Relaxed structures: Si0.125Ge0.875/Si0.8125Ge0.1875 on Si(001)

Each layer is strained to the substrate's lattice, and an alloy is one quasirandom cell.

A superlattice of the two layers (Ge50Si46), relaxed in r2SCAN:
96
Lattice="7.682 0 0 0 7.682 0 0 0 33.7543" pbc="T T T"
Si 0.026 0.002 0.732
Ge 0.014 3.837 0.705
Ge 3.827 3.844 0.684
Ge 3.813 7.677 0.712
Si 1.902 0 2.132
Ge 5.78 0.005 2.128
Ge 5.755 3.835 2.138
Ge 1.927 3.842 2.163
Ge 1.946 1.887 3.58
Ge 5.734 1.918 3.601
Ge 1.916 5.796 3.569
Ge 5.765 5.763 3.579
Ge 0.003 1.917 5.021
Si 3.835 1.913 5.019
Ge 0.001 5.765 5.036
Ge 3.839 5.769 5.023
Ge 3.837 3.813 6.448
Ge 3.842 0.029 6.453
Ge 7.68 0.008 6.484
Ge 0.003 3.834 6.478
Ge 1.929 0.01 7.92
Ge 5.753 0.011 7.921
Ge 1.925 3.832 7.926
Ge 5.757 3.832 7.926
Ge 1.944 1.918 9.393
Ge 5.739 1.913 9.398
Ge 1.921 5.765 9.363
Ge 5.762 5.77 9.368
Ge 0.003 1.89 10.834
Si 3.838 1.915 10.81
Ge 0.004 5.794 10.835
Ge 3.838 5.765 10.813
Ge 3.812 0.029 12.246
Ge 3.845 3.811 12.225
Si 0.026 0.007 12.275
Ge 7.678 3.837 12.255
Si 1.902 0.013 13.668
Ge 5.779 0.01 13.663
Ge 1.928 3.83 13.683
Ge 5.752 3.831 13.702
Ge 1.94 1.894 15.125
Ge 1.921 5.79 15.081
Ge 5.759 5.775 15.122
Ge 5.739 1.906 15.156
Ge 0.007 1.916 16.582
Si 3.831 1.91 16.568
Ge 0.013 5.768 16.562
Ge 3.826 5.774 16.561
Si 3.851 3.82 17.927
Si 3.808 0.023 17.951
Si 7.671 3.847 17.962
Si 0.032 7.678 17.974
Ge 1.929 3.838 19.344
Si 5.752 3.861 19.304
Ge 5.755 7.662 19.319
Si 1.926 0.003 19.352
Si 1.924 1.899 20.737
Ge 5.758 1.95 20.729
Si 5.752 5.735 20.709
Si 1.93 5.783 20.727
Si 0.023 1.921 22.102
Si 3.819 1.921 22.115
Si 3.848 5.76 22.085
Si 7.675 5.759 22.061
Si 0.003 3.851 23.437
Si 7.677 7.671 23.435
Si 3.84 3.848 23.458
Si 3.847 7.673 23.457
Si 5.771 3.842 24.811
Si 1.913 3.87 24.793
Si 1.913 7.653 24.794
Si 5.771 7.68 24.812
Ge 1.896 1.925 26.168
Si 5.787 1.918 26.169
Si 1.896 5.756 26.168
Si 5.786 5.764 26.168
Si 0.002 5.76 27.546
Ge 3.87 1.924 27.583
Si 7.657 1.922 27.574
Ge 3.839 5.758 27.552
Si 7.656 3.85 28.918
Si 0.022 7.674 28.91
Si 3.868 3.852 28.975
Si 3.818 7.672 28.958
Ge 1.905 3.842 30.325
Si 5.779 3.872 30.326
Ge 5.772 7.647 30.302
Si 1.909 7.679 30.313
Si 1.909 1.89 31.702
Ge 5.773 1.933 31.715
Si 5.777 5.748 31.729
Si 1.907 5.79 31.706
Si 3.833 5.768 33.044
Si 0.031 1.888 33.098
Si 3.811 1.912 33.062
Si 0.009 5.792 33.093
